Relaxed surfaces of CNb2Y3Te3 (P4/mmm)

Miller indices refer to the conventional cell with roughly a = 4.3 Å, c = 10.8 Å. A slab's termination, or an adsorbate's site, needn't be the most stable one. Unless it was free, the lattice is the bulk crystal's, which may come from another functional.

A (001) slab with TeY beyond the crystal's formula (CNb2Te4Y4), relaxed in r2SCAN+rVV10:
11
Lattice="4.4019 0 0 0 4.4019 0 0 0 25.9808" pbc="T T F"
Te 0 0 7.382
Y 2.201 2.201 8.025
Y 0 0 10.538
Te 2.201 2.201 11.018
C 0 0 12.99
Nb 2.201 0 12.99
Nb 0 2.201 12.99
Te 2.201 2.201 14.963
Y 0 0 15.443
Y 2.201 2.201 17.956
Te 0 0 18.599

A (001) slab with Te3Y3 beyond the crystal's formula (CNb2Te6Y6), relaxed in r2SCAN+rVV10:
15
Lattice="4.4019 0 0 0 4.4019 0 0 0 32.6112" pbc="T T F"
Te 2.201 2.201 7.751
Y 0 0 8.086
Te 0 0 10.949
Y 2.201 2.201 11.074
Y 0 0 13.916
Te 2.201 2.201 14.29
C 0 0 16.306
Nb 2.201 0 16.306
Nb 0 2.201 16.306
Te 2.201 2.201 18.322
Y 0 0 18.695
Y 2.201 2.201 21.537
Te 0 0 21.662
Y 0 0 24.525
Te 2.201 2.201 24.86

A (001) slab with Te6Y4 beyond the crystal's formula (C2Nb4Te12Y10), relaxed in r2SCAN+rVV10:
28
Lattice="4.4019 0 0 0 8.8037 0 0 0 32.6112" pbc="T T F"
Te 2.201 6.603 7.489
Te 2.201 2.201 7.741
Y 0 4.424 8.056
Y 0 8.782 8.056
Te 0 4.431 10.911
Te 0 8.775 10.911
Y 2.201 2.201 11.026
Y 0 0.059 13.903
Y 0 4.343 13.903
Te 2.201 2.201 14.216
Te 2.201 6.603 14.314
C 0 0 16.306
Nb 2.201 0 16.306
Nb 0 2.201 16.301
C 0 4.402 16.306
Nb 2.201 4.402 16.306
Nb 0 6.603 16.311
Te 2.201 2.201 18.297
Te 2.201 6.603 18.395
Y 0 4.461 18.708
Y 0 8.745 18.708
Y 2.201 6.603 21.586
Te 0 0.029 21.7
Te 0 4.373 21.7
Y 0 0.022 24.555
Y 0 4.38 24.555
Te 2.201 6.603 24.87
Te 2.201 2.201 25.122
